Relaxed structures: Fm-3m KI(100) on P42/mnm SnO2(100)

2 cells of KI(100) on 3 of SnO2(100), with [011] along [010]; the film is strained by −3.1% and −4.2% in the plane and +0.5% along its normal. The learned potential PET-MAD placed the film on the substrate, for up to three pairs of terminations. DFT then relaxed up to 6 Å on each side of the interface, with the rest of the substrate held and the rest of the film rigid, and the same atoms of each slab alone.

The interface (12 I, 12 K, 48 O and 24 Sn atoms), relaxed in r2SCAN+rVV10:
96
Lattice="0 4.7519 0 -9.6145 0 0 0 0 53.76" pbc="T T F"
O -6.41 1.725 7.397
O -3.206 1.725 7.397
O -0.001 1.725 7.397
Sn -8.013 2.321 8.431
Sn -4.808 2.321 8.431
Sn -1.603 2.321 8.431
O -6.41 3.425 9.29
O -3.205 3.425 9.29
O 0 3.425 9.29
O -8.013 0.973 9.948
O -4.809 0.973 9.948
O -1.604 0.973 9.948
Sn -6.411 0.005 10.833
Sn -3.206 0.005 10.833
Sn -0.001 0.005 10.833
O -8.013 3.822 11.74
O -4.809 3.822 11.74
O -1.604 3.822 11.74
O -6.41 1.451 12.292
O -3.205 1.451 12.292
O 0 1.451 12.292
Sn -8.012 2.376 13.205
Sn -4.807 2.376 13.205
Sn -1.602 2.376 13.205
O -6.41 3.3 14.128
O -3.205 3.3 14.128
O 0 3.3 14.128
O -8.012 0.923 14.657
O -4.807 0.923 14.657
O -1.602 0.923 14.657
Sn -6.41 0 15.581
Sn -3.205 0 15.581
Sn 0 0 15.581
O -8.012 3.828 16.504
O -4.807 3.828 16.504
O -1.602 3.828 16.504
O -6.41 1.452 17.033
O -3.205 1.452 17.033
O 0 1.452 17.033
Sn -8.012 2.376 17.957
Sn -4.807 2.376 17.957
Sn -1.602 2.376 17.957
O -6.41 3.3 18.88
O -3.205 3.3 18.88
O 0 3.3 18.88
O -8.012 0.923 19.409
O -4.807 0.923 19.409
O -1.602 0.923 19.409
Sn -6.41 0 20.333
Sn -3.205 0 20.333
Sn 0 0 20.333
O -8.006 3.815 21.227
O -4.808 3.818 21.248
O -1.609 3.815 21.224
O -9.613 1.417 21.812
O -6.397 1.441 21.812
O -3.222 1.439 21.81
Sn -7.995 2.386 22.694
Sn -4.811 2.395 22.748
Sn -1.62 2.382 22.684
O -0.005 3.367 23.491
O -6.413 3.381 23.608
O -3.202 3.377 23.596
O -8.004 1.074 24.257
O -4.809 1.059 24.315
O -1.617 1.075 24.251
Sn -0.005 4.711 24.968
Sn -6.43 4.707 25.174
Sn -3.192 4.702 25.151
O -8.098 3.945 26.012
O -1.532 3.965 26.022
O -4.802 3.994 26.123
I -7.075 1.415 28.239
K -9.593 3.735 28.335
I -2.459 1.416 28.351
K -4.769 3.775 28.708
I -9.594 3.831 31.928
K -7.2 1.455 31.96
K -2.382 1.456 31.973
I -4.796 3.833 32.114
I -7.199 1.467 35.532
I -2.392 1.467 35.532
K -9.603 3.843 35.532
K -4.795 3.843 35.532
K -7.199 1.467 39.056
K -2.392 1.467 39.056
I -9.603 3.843 39.056
I -4.795 3.843 39.056
I -7.19 1.476 42.557
I -2.383 1.476 42.557
K -9.595 3.851 42.586
K -4.787 3.851 42.586
K -7.194 1.474 46.056
K -2.387 1.474 46.056
I -9.599 3.852 46.113
I -4.792 3.852 46.113

The strained slab of Fm-3m KI(100) alone (12 I and 12 K atoms), relaxed in r2SCAN+rVV10:
24
Lattice="0 4.7519 0 -9.6145 0 0 0 0 30.72" pbc="T T F"
I -7.206 1.516 6.54
I -2.399 1.516 6.54
K -9.608 3.891 6.607
K -4.801 3.891 6.607
K -7.207 1.511 10.069
K -2.4 1.511 10.069
I -9.612 3.887 10.101
I -4.804 3.887 10.101
I -7.21 1.505 13.598
I -2.403 1.505 13.598
K -4.807 3.881 13.598
K 0.001 3.881 13.598
K -7.21 1.505 17.122
K -2.403 1.505 17.122
I -4.807 3.881 17.122
I 0.001 3.881 17.122
I -7.201 1.514 20.623
I -2.394 1.514 20.623
K -9.606 3.889 20.652
K -4.799 3.889 20.652
K -7.206 1.512 24.122
K -2.398 1.512 24.122
I -9.611 3.89 24.18
I -4.803 3.89 24.18
